Relaxed structures: AlAu on amorphous Al2O3

The learned potential PET-MAD made the oxide and the electrode by melting and quenching. DFT then relaxed the atoms toward forces of 0.1 eV/Å.

A periodic stack of oxide and electrode (Al94Au36O87), relaxed in r2SCAN:
217
Lattice="10.5 0 0 0 10.5 0 0 0 27.6195" pbc="T T T"
O 7.332 8.195 0.051
Al 9.678 3.125 0.381
O 1.686 5.796 0.531
O 6.676 5.474 0.612
Al 0.031 6.174 0.678
O 0.975 2.98 1.034
O 3.877 4.38 1.104
O 4.047 1.431 1.16
O 8.868 1.682 1.179
O 6.282 2.955 1.268
O 9.647 4.738 1.304
O 2.176 9.328 1.362
O 6.455 10.457 1.377
Al 4.675 10.14 1.452
Al 9.719 0.138 1.583
Al 7.175 1.511 1.676
Al 7.048 8.769 1.749
Al 4.617 2.931 1.893
Al 2.614 5.343 1.915
O 0.029 7.446 1.984
O 5.278 8.375 1.991
O 0.623 0.803 2.339
Al 6.729 5.673 2.372
O 8.725 9.39 2.42
Al 1.58 8.114 2.487
O 7.56 7.226 2.638
O 2.866 6.958 2.727
Al 1.141 2.644 2.774
Al 2.2 0.114 2.861
Al 9.332 4.498 3.034
O 7.609 4.336 3.135
Al 9.18 7.689 3.219
O 3.962 10.198 3.155
O 1.934 4.414 3.286
O 5.237 5.816 3.314
Al 4.502 7.425 3.284
O 7.221 1.579 3.399
O 2.441 1.751 3.592
O 5.075 3.171 3.581
O 10.129 3.067 3.655
O 9.526 5.975 3.863
O 1.38 9.27 3.875
Al 6.867 3.152 4.247
Al 4.632 4.529 4.681
Al 4.697 10.021 4.78
Al 7.714 0.723 4.872
O 4.604 8.223 4.905
O 9.476 0.357 4.955
O 9.689 8.098 4.972
Al 2.107 4.866 5.115
Al 9.876 2.134 5.206
Al 0.163 9.554 5.221
O 6.305 10.365 5.243
O 3.572 5.908 5.303
Al 2.598 1.937 5.354
O 8.129 2.433 5.459
O 3.269 3.541 5.516
O 6.203 4.329 5.466
Al 9.824 6.366 5.546
O 3.43 0.356 5.8
O 0.954 2.124 5.856
O 0.819 5.636 5.891
Al 4.281 7.155 6.339
O 8.568 5.758 6.653
O 0.963 9.835 6.797
Al 6.879 5.11 6.863
Al 2.727 9.951 7.197
O 5.517 6.257 7.295
O 3.413 8.27 7.439
Al 9.148 5.064 8.303
Al 0.339 0.143 8.45
Au 10.131 2.556 8.744
Al 8.174 1.031 8.802
Au 7.145 3.612 8.891
Al 5.413 5.559 9.082
Au 0.832 4.921 9.305
Al 3.308 8.248 9.334
Au 3.218 0.484 9.371
Al 5.586 1.526 9.363
Au 8.969 9.158 9.431
Al 1.989 2.699 10.028
Au 7.785 6.347 10.05
Au 3.155 5.811 10.203
Al 10.279 7.042 10.174
Au 4.467 3.461 10.443
Au 1.215 9.23 10.443
Au 5.249 7.44 10.837
Al 5.011 9.885 10.88
Au 7.299 0.482 11.224
Al 9.093 2.443 11.289
Al 7.436 8.442 11.41
Al 6.81 4.219 11.489
Al 1.294 5.294 11.948
Al 2.608 7.683 11.939
Al 9.664 10.072 11.918
Au 1.026 1.25 11.988
Au 9.316 4.891 12.215
Al 5.011 1.748 12.268
Au 0.118 7.596 12.748
Au 2.768 3.341 12.791
Au 3.341 10.168 12.783
Au 6.902 6.372 13.047
Au 7.272 2.304 13.434
Al 4.838 7.956 13.392
Al 0.271 3.164 13.488
Al 5.313 4.296 13.827
Au 3.279 5.955 13.843
Au 8.301 8.932 13.804
Al 1.168 9.622 14.062
Au 9.664 0.902 14.37
Al 9.085 6.448 14.642
Au 4.598 1.939 14.899
Al 7.069 0.306 15.227
Au 9.032 3.805 15.247
Al 4.222 9.983 15.15
Al 2.701 3.79 15.306
Au 1.116 7.107 15.327
Au 6.2 8.363 15.516
Au 6.717 5.418 15.705
Al 3.825 7.247 15.969
Al 6.583 3.012 16.2
Al 0.432 0.235 16.535
Au 0.81 2.801 16.718
Al 10.477 5.321 16.8
Au 2.421 9.276 16.823
Al 2.94 1.318 16.907
Al 8.948 1.844 16.995
Al 4.446 4.852 17.068
Au 8.453 7.091 17.12
Al 0.219 8.074 17.516
Au 8.901 9.795 17.7
Au 6.774 1.091 17.865
Au 2.115 6.148 18.001
Au 5.684 6.793 18.005
Al 6.433 9.127 18.07
Au 4.659 2.71 18.246
Au 8.687 4.106 18.275
Al 2.32 3.634 18.51
Al 3.598 8.04 18.834
Au 4.339 10.463 18.78
Al 6.383 4.542 19.007
O 2.038 3.702 20.294
Al 2.357 5.513 20.559
O 3.472 8.031 20.623
O 6.648 4.703 20.8
Al 8.467 4.056 20.863
Al 4.986 8.976 21.058
O 6.606 9.834 21.126
O 9.163 8.043 21.213
O 7.863 2.325 21.341
O 10.117 3.331 21.418
O 6.006 7.43 21.4
O 1.342 6.684 21.479
Al 7.548 8.372 21.591
O 0.413 1.063 21.709
Al 1.352 2.764 21.669
O 3.789 5.362 21.661
Al 5.525 5.745 21.674
Al 6.886 0.938 21.853
Al 10.146 6.913 22.038
O 9.171 5.397 22.131
Al 9.364 1.764 22.199
Al 2.686 7.923 22.228
O 4.187 9.296 22.633
O 2.507 1.656 22.705
O 8.363 0.359 22.811
O 5.474 1.262 22.774
O 1.512 9.063 22.904
Al 1.341 0.318 22.973
O 1.496 4.2 22.965
Al 10.193 4.273 23.145
O 7.48 8.311 23.384
Al 4.041 1.889 23.493
O 5.967 5.643 23.458
Al 2.991 5.029 23.555
O 3.015 6.875 23.615
O 9.756 2.62 23.72
O 4.26 3.619 23.771
O 10.354 7.165 23.904
Al 6.376 7.218 24.187
Al 4.912 9.83 24.174
Al 8.147 9.801 24.205
Al 5.826 4.138 24.427
O 7.168 2.994 24.531
Al 0.721 8.66 24.508
O 0.539 0.009 24.568
O 9.548 4.79 24.812
O 4.995 8.12 24.849
O 6.537 10.289 24.791
O 4.034 0.757 24.927
Al 8.973 3.088 25.243
Al 9.229 6.465 25.185
O 9.23 8.874 25.291
Al 6.919 1.406 25.35
O 2.969 5.342 25.402
Al 3.469 7.136 25.393
O 8.635 1.043 25.548
O 7.382 6.635 25.549
O 2.069 8.397 25.843
Al 10.315 0.616 26.101
O 5.515 4.419 26.153
O 0.01 2.49 26.425
O 3.226 2.864 26.64
O 5.939 1.879 26.675
Al 4.266 1.302 26.764
Al 3.832 4.738 26.827
O 1.573 0.596 26.906
O 8.305 3.532 26.905
O 4.5 6.644 26.898
O 9.753 6.924 26.897
Al 8.931 8.532 26.987
Al 6.294 6.771 27.067
Al 1.663 2.34 27.169
Al 2.418 9.568 27.203
O 4.122 10.009 27.306
Al 6.629 3.761 27.363
O 9.823 9.956 27.552

A periodic stack of oxide and electrode (Al94Au36O87), relaxed in r2SCAN:
217
Lattice="10.5 0 0 0 10.5 0 0 0 27.8898" pbc="T T T"
Al 2.949 6.119 0.245
O 6.295 3.583 0.331
O 9.035 4.781 0.387
Al 0.406 0.727 0.483
Al 5.889 1.884 0.532
O 6.332 6.068 0.539
O 3.561 4.388 0.597
O 4.108 1.561 0.659
Al 3.624 10.326 0.805
O 1.794 10.073 0.855
Al 2.917 2.834 1.002
O 1.175 6.184 1.019
Al 1.194 8.103 1.11
Al 7.396 4.8 1.183
Al 5.742 7.708 1.185
O 9.86 8.374 1.332
Al 10.185 5.468 1.567
O 4.089 6.917 1.553
O 5 9.564 1.638
O 10.252 1.393 1.975
O 6.311 1.474 2.197
O 8.87 6.32 2.436
O 8.19 9.967 2.647
O 2.413 2.635 2.699
O 6.696 7.91 2.67
O 1.987 8.059 2.745
Al 6.381 10.189 2.672
O 0.26 4.32 2.771
Al 8.589 8.161 2.805
Al 0.641 2.608 2.943
O 7.362 4.269 2.868
Al 3.352 6.837 3.191
Al 9.307 0.69 3.44
Al 6.592 2.749 3.477
O 2.753 5.251 3.729
Al 8.121 5.644 3.964
O 7.982 1.834 4.147
Al 3.181 3.413 4.229
Al 1.171 8.626 4.188
O 0.039 1.769 4.342
O 5.044 3.153 4.295
Al 0.878 5.173 4.342
O 10.262 9.698 4.259
O 6.053 9.805 4.347
O 4.323 7.609 4.532
O 8.39 7.591 4.52
Al 6.19 7.881 4.504
O 6.496 6.048 4.783
O 0.89 6.952 4.842
O 9.54 5.105 4.924
O 1.536 3.709 5.192
O 2.304 9.455 5.236
O 3.293 1.846 5.436
Al 0.612 2.345 5.911
Al 6.695 10.244 5.943
Al 8.046 2.095 5.968
O 7.486 3.815 5.992
Al 3.468 8.296 5.976
Al 10.121 10.067 6.083
O 8.493 0.261 6.165
Al 4.817 2.481 6.236
O 6.298 1.449 6.257
Al 6.334 5.087 6.261
Al 8.328 7.657 6.327
O 6.777 8.49 6.274
Al 2.779 0.407 6.395
O 0.94 0.697 6.588
Al 9.126 4.619 6.611
O 9.611 2.865 6.656
O 4.779 4.329 6.687
Al 0.805 7.078 6.665
O 9.968 8.375 6.714
O 4.213 9.681 6.821
O 2.462 7.344 6.983
O 7.838 6.054 7.099
O 10.491 5.667 7.36
Al 4.155 4.241 8.477
Au 3.777 1.752 8.607
Al 4.562 9.795 8.639
Al 7.448 5.936 9.053
Al 0.207 5.557 9.197
Au 6.399 3.631 9.388
Au 1.384 3.185 9.489
Au 6.703 8.419 9.461
Al 4.506 7.284 9.815
Au 2.572 5.677 9.874
Au 6.152 0.718 10.018
Au 9.03 3.989 10.028
Al 1.9 0.855 10.194
Au 9.223 7.397 10.272
Au 2.839 9.091 10.307
Al 1.135 7.456 11.144
Al 10.433 2.249 11.334
Au 0.036 9.937 11.326
Au 4.886 5.287 11.357
Al 7.877 9.829 11.389
Al 5.493 2.72 11.641
Au 8.025 1.937 11.812
Al 6.973 7.098 11.818
Au 3.839 0.845 11.901
Al 9.665 5.63 12.203
Au 7.317 4.67 12.445
Au 4.853 8.315 12.384
Au 0.953 3.997 13.062
Au 9.136 8.055 13.129
Au 2.142 9.315 13.079
Al 1.822 1.574 13.219
Au 3.656 3.388 13.321
Al 3.604 6.062 13.407
Al 9.567 0.528 13.481
Au 6.27 0.669 13.49
Au 1.127 6.718 13.745
Al 9.157 3.42 13.779
Al 6.884 8.784 14.119
Al 6.345 3.18 14.425
Al 4.199 10.048 14.377
Al 6.834 5.944 14.647
Au 4.897 7.579 15.183
Au 1.085 0.288 15.269
Al 2.05 4.779 15.38
Al 2.375 8.238 15.426
Al 9.537 6.894 15.51
Au 8.932 9.537 15.502
Au 4.646 4.73 15.626
Au 4.617 1.753 15.756
Au 9.244 1.927 15.788
Al 6.958 0.555 15.969
Au 8.265 4.562 16.144
Al 3.076 0.035 16.833
Au 1.316 6.776 17.133
Al 6.068 8.628 17.248
Al 0.359 9.08 17.275
Al 1.08 1.711 17.421
Al 3.934 6.788 17.51
Al 3.445 3.262 17.567
Au 1.024 4.137 17.69
Al 7.59 2.491 17.82
Au 8.491 8.082 17.843
Al 9.503 5.731 18.063
Au 9.487 0.544 18.242
Au 5.982 0.459 18.33
Au 5.191 4.809 18.511
Al 3.996 9.16 18.938
Al 6.787 6.742 19.037
Au 3.224 1.144 19.067
Al 9.929 3.076 19.344
Au 7.793 4.413 19.459
Al 5.392 2.498 19.695
Al 10.179 0.525 20.585
O 3.542 8.459 20.609
O 6.534 7.278 20.813
O 0.096 2.3 20.877
O 0.556 9.506 21.051
O 1.873 5.023 21.24
Al 6.126 4.668 21.397
Al 4.852 7.484 21.431
O 5.645 2.908 21.454
Al 2.12 8.995 21.631
O 4.605 5.682 21.685
O 9.648 7.07 21.716
Al 0.64 6.052 21.833
O 9.016 0.126 21.854
Al 7.862 6.819 21.981
Al 9.594 8.947 22.215
Al 3.211 4.632 22.344
O 1.75 7.42 22.421
Al 0.598 2.986 22.46
O 5.089 8.711 22.718
O 6.769 0.574 22.836
O 2.327 3.048 22.834
O 7.115 5.413 22.848
O 7.933 8.345 22.92
O 0.048 4.696 23.027
O 2.431 10.072 23.04
Al 5.805 2.073 23.078
Al 8.475 1.155 23.361
Al 6.65 9.432 23.431
O 10.342 1.664 23.472
O 4.64 3.609 23.638
O 10.412 9.264 23.744
O 4.435 1.054 23.848
O 7.392 2.775 23.769
O 3.094 5.587 23.947
Al 4.097 9.74 23.851
Al 0.982 0.222 24.128
Al 2.287 7.108 24.063
Al 3.294 2.357 24.167
Al 7.228 4.435 24.388
Al 10.417 5.229 24.686
O 0.691 6.824 24.85
O 3.25 8.365 24.821
O 8.39 0.277 24.916
O 1.891 1.492 25.033
O 5.741 9.478 24.97
Al 4.204 4.77 25.094
O 8.739 4.937 25.25
Al 10.4 8.43 25.29
O 3.259 3.378 25.735
O 5.95 4.692 25.659
O 1.136 9.64 25.815
O 0.508 4.148 26.007
Al 1.667 2.802 26.192
O 9.25 7.944 26.427
Al 2.658 8.944 26.372
Al 8.326 0.939 26.488
O 3.993 5.891 26.629
Al 9.326 4.053 26.698
Al 5.865 9.738 26.674
O 8.941 2.453 26.856
O 4.083 9.77 27.057
O 6.595 0.82 27.17
Al 5.315 4.935 27.424
O 2.271 7.774 27.584
O 9.42 10.492 27.605
O 6.876 8.704 27.82
Al 8.77 8.817 27.799
O 1.48 2.208 27.877

A periodic stack of oxide and electrode (Al94Au36O87), relaxed in r2SCAN:
217
Lattice="10.5 0 0 0 10.5 0 0 0 27.9444" pbc="T T T"
O 3.904 5.098 0.076
O 10.174 7.24 0.114
O 4.581 2.217 0.175
Al 5.826 8.402 0.259
O 6.759 3.916 0.372
O 5.703 10.101 0.438
O 0.335 1.536 0.649
Al 5.065 3.896 0.63
Al 0.6 3.284 0.764
O 4.389 7.557 0.842
O 7.502 8.011 0.794
Al 2.379 5.196 0.996
Al 5.609 1.091 1.222
O 0.408 9.477 1.161
Al 7.87 3.337 1.538
O 9.627 3.818 1.605
O 7.335 1.601 1.788
O 2.136 3.56 1.754
Al 0.194 7.769 1.827
O 1.56 6.491 1.903
Al 0.7 0.467 2.064
O 4.782 3.929 2.427
O 9.155 6.818 2.459
Al 4.377 7.37 2.607
Al 7.562 7.607 2.607
O 4.628 1.328 2.694
O 6.032 6.634 2.746
O 2.199 0.94 2.807
Al 3.301 2.656 2.814
Al 9.396 5.114 2.911
Al 8.073 0.513 3.006
O 7.703 4.431 2.957
O 4.037 8.946 3.093
O 9.861 0.594 3.195
O 7.467 9.336 3.231
Al 5.999 4.921 3.309
Al 3.614 0.021 3.379
O 0.645 8.083 3.646
O 3.456 6.256 3.68
Al 1.637 6.524 3.717
O 0.282 5.287 4.006
O 7.926 1.184 4.611
O 2.866 2.872 4.565
O 7.604 7.284 4.819
Al 9.851 0.637 5.034
O 6.112 4.834 5.023
O 3.928 0.227 5.118
Al 7.516 9.009 5.053
Al 0.187 8.561 5.329
O 9.15 9.525 5.405
O 1.785 6.625 5.521
Al 3.562 6.353 5.595
Al 3.843 1.877 5.718
O 10.394 2.186 5.655
Al 7.471 5.785 5.714
O 0.99 10.138 5.651
Al 1.514 2.948 5.832
O 4.556 7.735 5.84
O 8.976 4.862 5.854
Al 0.189 5.689 5.862
Al 6.872 1.302 6
O 6.343 10.004 6.021
O 5.456 2.407 6.083
Al 4.596 9.395 6.159
O 3.853 4.885 6.479
O 10.123 7.321 6.539
O 0.761 4.247 6.679
Al 5.454 4.254 6.71
O 2.457 1.79 6.816
Al 9.478 3.356 6.818
Al 1.867 0.113 7.144
O 8.042 2.089 7.058
O 6.762 5.439 7.271
O 3.444 9.731 7.507
Al 9.913 7.827 8.296
Al 7.654 2.071 8.86
Al 7.432 5.001 8.85
Au 0.639 9.939 9.138
Al 3.19 9.011 9.186
Au 5.532 3.394 9.327
Au 9.523 3.704 9.337
Au 3.555 5.334 9.265
Au 1.526 7.187 9.569
Au 7.764 7.439 9.617
Al 7.561 9.915 9.625
Al 0.87 1.811 10
Al 5.291 0.996 10.146
Al 5.514 6.296 10.448
Al 9.867 6.069 10.535
Al 3.355 2.994 10.613
Au 5.319 8.955 10.612
Au 9.149 1.024 10.825
Au 2.859 0.422 10.958
Au 1.056 4.08 11.132
Au 7.593 4.977 11.483
Al 2.713 5.977 11.58
Au 6.798 2.32 11.9
Au 8.947 8.957 11.851
Al 0.592 10.377 12.231
Al 9.303 3.138 12.327
Al 2.994 8.792 12.351
Al 6.801 10.291 12.379
Au 0.743 7.477 12.486
Au 4.744 6.897 12.721
Al 4.451 1.575 12.804
Al 8.644 6.678 12.97
Au 3.23 3.768 13.097
Al 5.727 4.412 13.222
Al 0.755 4.425 13.661
Au 6.905 8.23 13.931
Al 2.495 0.294 14.431
Al 7.438 2.035 14.445
Al 10.158 1.33 14.482
Au 2.495 6.218 14.513
Au 5.516 0.29 14.674
Al 10.454 8.95 14.669
Al 3.935 8.605 14.883
Au 10.147 6.282 14.986
Au 1.761 2.61 15.278
Al 9.194 3.936 15.443
Au 8.373 10.247 15.462
Al 3.916 4.159 15.618
Au 5.185 6.577 15.631
Au 6.581 4.088 15.72
Al 7.765 6.493 15.785
Al 6.193 8.933 16.398
Au 1.925 9.016 16.412
Al 5.754 1.846 16.788
Al 2.734 6.655 17.048
Au 10.102 2.232 17.121
Al 0.092 7.486 17.196
Al 1.804 0.871 17.252
Au 4.237 10.369 17.318
Au 0.622 4.93 17.367
Au 3.43 2.678 17.746
Au 8.203 8.149 17.728
Au 10.198 10.065 17.89
Au 4.518 5.266 18.161
Au 7.854 0.973 18.397
Au 6.803 3.598 18.571
Al 6.946 6.078 18.64
Au 5.22 7.917 18.559
Al 9.352 3.475 19.125
Al 2.322 4.449 19.077
Al 5.907 10.218 19.178
Au 9.449 6.048 19.363
O 9.008 2.939 20.861
Al 7.408 3.754 20.926
O 2.181 4.918 20.881
O 3.844 7.62 20.949
O 5.409 10.285 20.971
O 0.996 7.587 21.149
Al 2.461 6.662 21.297
O 0.955 2.269 21.643
Al 8.908 6.491 21.724
Al 4.18 9.126 21.705
O 2.631 10.102 21.706
Al 1.091 9.16 21.826
O 10.34 10.396 21.779
Al 9.719 1.682 21.928
O 7.54 5.257 21.903
Al 6.332 0.893 22.016
O 6.237 2.727 21.951
O 8.031 0.656 22.069
O 3.352 2.558 22.126
Al 1.886 3.689 22.124
O 8.386 8.096 22.1
Al 2.198 1.181 22.347
Al 8.854 9.661 22.532
Al 4.762 3.359 22.702
O 4.896 5.093 22.816
O 2.504 6.499 23.12
O 9.883 6.066 23.22
Al 6.613 5.33 23.371
O 4.416 8.589 23.406
O 5.538 0.578 23.558
O 9.703 2.305 23.611
O 0.902 8.731 23.567
Al 0.883 6.966 23.745
Al 4.208 6.679 23.793
O 1.839 3.801 23.921
O 1.58 0.943 23.983
O 6.071 6.775 24.138
O 9.181 9.958 24.267
O 4.771 3.147 24.507
O 7.76 4.527 24.48
Al 0.462 10.149 24.682
Al 8.595 2.955 24.801
Al 4.89 9.634 24.825
Al 5.668 1.685 24.926
Al 0.755 2.473 24.886
Al 9.385 5.522 24.94
Al 3.21 4.012 25.119
O 6.671 9.306 25.347
O 7.431 1.65 25.358
O 3.78 5.711 25.374
O 0.484 6.33 25.367
Al 6.819 7.518 25.484
O 9.925 3.844 25.577
Al 8.113 10.404 25.588
O 4.568 0.687 25.823
O 0.011 1.117 25.901
O 8.442 7 25.924
O 3.912 8.597 25.942
O 2.491 2.744 26.156
O 0.87 9.238 26.173
Al 2.47 8.96 26.842
O 5.827 7.174 26.857
Al 3.412 1.419 26.952
Al 4.078 6.696 27.008
Al 0.815 6.382 27.052
O 8.923 9.791 27.056
O 2.334 7.202 27.308
Al 0.284 0.061 27.369
Al 8.763 8.036 27.449
O 2.409 0.111 27.543
O 1.067 4.774 27.789

A periodic stack of oxide and electrode (Al94Au36O87), relaxed in r2SCAN:
217
Lattice="10.5 0 0 0 10.5 0 0 0 28.6964" pbc="T T T"
Al 3.63 1.649 0.203
Al 9.135 5.665 0.323
O 4.55 3.153 0.423
Al 1.95 5.833 0.402
O 5.59 7.931 0.357
O 4.979 0.343 0.524
O 7.261 1.984 0.462
Al 4.344 9.196 0.608
Al 6.744 0.337 0.731
O 8.633 3.988 0.71
Al 9.725 9.903 0.721
O 0.285 5.426 0.826
O 8.071 6.809 0.922
O 1.112 9.895 0.945
Al 6.254 3.472 1.014
O 9.775 1.155 1.076
O 2.152 7.453 1.102
Al 1.137 1.104 1.457
Al 6.482 6.794 1.483
Al 8.756 2.498 1.667
O 5.621 5.217 1.652
O 2.827 1.663 2.015
O 2.376 4.872 1.976
O 9.357 9.098 2.221
O 3.829 9.288 2.305
Al 0.612 4.638 2.445
O 6.669 10.128 2.448
Al 4.038 5.146 2.508
O 7.194 2.879 2.696
O 10.426 2.972 2.652
Al 2.691 7.963 2.702
O 6.717 7.506 3.122
Al 7.851 8.926 3.133
O 3.968 6.784 3.2
O 0.701 0.5 3.3
Al 5.064 10.108 3.376
Al 3.462 2.368 3.485
Al 0.019 9.382 3.552
O 4.902 1.338 3.79
O 4.323 3.952 3.776
O 10.383 5.415 3.758
O 1.36 8.223 3.824
Al 0.529 2.043 4.113
Al 6.558 2.069 4.149
Al 5.307 7.379 4.251
O 2.065 2.893 4.495
O 8.987 8.966 4.535
O 5.1 9.006 4.683
O 7.59 0.902 4.851
O 5.61 6.013 5.349
Al 4.944 4.344 5.44
Al 9.907 5.351 5.401
O 6.268 3.185 5.523
O 2.207 6.035 5.496
O 10.226 1.697 5.574
Al 1.305 7.52 5.57
Al 2.084 4.334 5.799
O 8.254 4.999 5.888
O 10.104 7.002 5.99
Al 8.737 0.918 6.118
Al 8.988 8.371 6.204
O 0.382 4.107 6.252
O 1.206 9.018 6.401
Al 6.985 6.111 6.5
O 3.661 3.89 6.56
Al 7.48 3.604 6.772
O 7.423 7.758 6.806
O 9.192 9.936 6.992
O 8.591 2.372 7.246
Al 10.473 2.628 7.284
O 6.495 4.822 7.618
Al 0.405 9.818 7.711
O 0.698 1.06 7.858
Al 3.628 3.208 8.339
Al 6.92 8.085 8.7
Au 4.16 0.767 9.117
Al 1.762 1.365 9.265
Au 1.288 3.845 9.291
Al 6.334 5.364 9.391
Au 4.724 7.285 9.539
Au 8.76 6.801 9.752
Au 0.289 8.792 9.926
Al 2.815 9.291 10.208
Au 5.477 3.092 10.266
Au 2.135 6.733 10.392
Au 7.63 1.128 10.537
Al 5.738 9.803 10.54
Al 3.512 4.7 10.6
Al 9.991 2.525 10.713
Al 8.369 9.151 10.801
Au 8.109 4.35 10.869
Al 0.061 5.281 11.252
Au 1.161 0.566 11.623
Al 3.732 1.679 11.697
Au 1.776 3.32 12.126
Al 4.177 6.947 12.208
Au 9.942 7.551 12.317
Al 6.902 2.691 12.435
Au 6.496 8.106 12.503
Au 3.97 9.722 12.499
Al 9.226 0.752 12.557
Al 6.928 5.655 12.777
Au 4.715 4.42 12.889
Au 9.493 3.336 13.207
Au 2.312 7.843 13.812
Au 0.76 5.406 13.87
Al 0.903 9.999 13.915
Au 4.983 1.788 14.006
Al 6.17 10.083 14.111
Au 8.737 9.326 14.226
Al 2.589 2.476 14.307
Al 3.219 5.523 14.579
Au 7.76 1.65 14.676
Au 8.496 5.45 14.908
Al 6.261 3.902 15.042
Al 10.42 7.535 15.005
Al 7.053 7.554 15.321
Au 4.574 8.604 15.524
Al 9.939 2.697 15.707
Al 3.9 0.493 15.931
Au 1.303 0.993 15.955
Au 1.976 3.96 16.248
Au 5.054 6.054 16.185
Al 2.125 8.942 16.254
Al 9.831 9.869 16.546
Al 10.464 5.361 16.653
Au 7.196 10.064 16.692
Al 7.382 5.188 17.233
Al 7.456 2.158 17.252
Al 2.665 6.178 17.439
Au 5.311 3.766 17.593
Au 0.465 7.64 17.643
Au 5.23 1.101 17.983
Al 3.07 2.435 17.978
Au 7.116 7.59 17.995
Al 4.901 9.166 18.078
Au 9.292 3.672 18.164
Al 0.358 1.591 18.406
Au 2.542 10.477 18.522
Al 9.145 6.305 18.842
Au 8.979 0.042 18.853
Au 4.482 6.886 19.097
Au 1.362 3.939 19.297
Al 3.791 4.534 19.606
Al 0.583 9.322 19.556
O 9.185 6.073 20.613
Al 10.195 4.575 21.216
O 4.009 4.147 21.344
O 0.484 8.581 21.339
Al 9.905 7.209 21.7
Al 2.283 3.143 21.759
O 8.895 0.791 21.944
O 2.749 1.493 22.005
O 0.431 3.071 21.985
O 8.591 3.905 22.246
O 0.495 5.881 22.276
O 6.359 5.981 22.26
Al 9.448 2.311 22.507
Al 4.768 5.162 22.544
O 8.531 8.144 22.531
Al 1.259 8.899 22.905
Al 8.848 9.914 22.94
O 2.906 9.412 22.975
Al 7.335 4.724 23.127
O 3.729 6.553 23.095
Al 7.064 7.328 23.197
O 2.412 4.184 23.315
Al 2.007 5.915 23.331
Al 3.372 0.704 23.367
O 5.806 3.959 23.681
O 5.832 8.39 23.848
O 10.485 9.804 23.75
Al 4.006 8.236 23.877
O 1.324 7.469 23.998
O 9.423 2.238 24.298
O 7.798 6.063 24.313
O 7.72 10.281 24.253
O 3.669 2.179 24.373
O 4.38 10.316 24.605
Al 5.251 2.74 24.94
Al 6.098 10.009 24.915
Al 2.768 3.691 25.017
O 10.209 5.21 25.301
O 2.358 5.56 25.343
Al 8.286 1.282 25.392
O 6.49 1.566 25.394
Al 10.168 3.412 25.471
Al 0.044 9.563 25.496
Al 0.845 6.627 25.607
O 3.48 8.106 25.581
O 9.944 7.813 25.723
O 1.346 2.834 25.841
Al 8.717 6.385 25.832
O 4.315 3.782 26.062
O 1.527 10.29 26.121
O 9.174 10.402 26.268
Al 3.732 9.81 26.378
O 8.877 2.718 26.558
Al 3.275 6.582 26.586
O 5.609 9.379 26.573
O 7.628 7.667 26.681
Al 1.883 1.401 26.838
O 5.045 6.32 26.854
O 3.606 1.043 27.077
Al 5.958 7.754 27.234
O 8.771 5.363 27.313
O 1.569 7.066 27.273
Al 8.659 8.976 27.265
Al 4.738 4.515 27.624
Al 8.074 3.723 27.708
O 6.439 4.187 27.975
O 3.188 5.307 28.022
O 3.197 9.062 28.002
O 10.17 8.699 28.142
O 1.756 1.807 28.55
Al 1.486 8.567 28.458
O 7.964 9.834 28.663
